Pd3NiSn2Sb6 (R-3)

Pd3NiSn2Sb6 was derived from Pd3AuSn2Sb6 (R-3; itself a constructed crystal) by replacing Au by Ni.

Method
r2SCAN: meta-GGA DFT (VASP), gave the structure
PBEsol: plane-wave DFT (GPAW), relaxed for itself
MACE-MPA-0: machine-learned potential, relaxed for itself
BEEF-vdW: plane-wave DFT (VASP), relaxed for itself

Computing times, on virtual CPUs of a shared Intel Xeon server
Method | k-points | One run
r2SCAN (VASP) | 5×5×5 | not given
PBEsol (GPAW) | 5×5×5 | 2.4 min on 8 CPUs
BEEF-vdW (VASP) | 5×5×5 | not given
MACE-MPA-0 | n/a | under 1 s on 1 CPU
PBEsol+DMFT (w2dynamics) | 6×6×6 | not given
One run is the wall time to compute the 12-atom cell from scratch, at fixed geometry with those k-points, plus any analysis of its bands, orbitals and charges, which differs between methods. DMFT's k-points and times are for primitive cells, which can have fewer atoms, and one run covers its bands and all the iterations of its loop.

The properties listed below are for a state with no moment on Ni. BEEF-vdW is a GGA with nonlocal correlation for dispersion forces, fitted with surface chemistry in mind. The density of states is a broadened average over interpolated bands, and can be 20% or more from the value at the Fermi level itself.

Structure
The crystal is trigonal (R-3). Its primitive cell in extended XYZ format, in Å:
12
Lattice="4.5913 2.6508 3.7195 -4.5913 2.6508 3.7195 0 -5.3016 3.7195" pbc="T T T"
Pd 0 -2.651 1.86
Pd 2.296 1.325 1.86
Pd -2.296 1.325 1.86
Sn 0 0 1.441
Sn 0 0 9.717
Sb -1.09 1.924 6.945
Sb 1.09 -1.924 4.213
Sb -1.122 -1.906 6.945
Sb 1.122 1.906 4.213
Sb 2.211 -0.018 6.945
Sb -2.211 0.018 4.213
Ni 0 0 5.579

Stability
At 0 K, MACE-MPA-0 finds no imaginary vibration at the zone centre.

Properties
Property | r2SCAN | PBEsol | MACE-MPA-0 | BEEF-vdW
Formation energy (eV/atom) | −0.264 | −0.312 | −0.286 | −0.232
Volume per atom (Å³) | 22.63 | 21.96 | 22.99 | 23.71
Bulk modulus (GPa) | n/a | n/a | 78 | n/a
Density of states within 0.4 eV of E_F (states/eV per atom) | 0.41 | 0.43 | n/a | 0.47

It has no band gap in r2SCAN. Dynamical mean-field theory (PBEsol+DMFT in w2dynamics; U = 8.5 eV and J = 0.93 eV on Ni d; a static U of 2 eV on Sb p) describes the paramagnet at 600 K. Such results depend on U and J, and some true Mott insulators stay metals. The paramagnet is a Fermi liquid. It has a mass enhancement of 1.0 and no large unscreened d moment.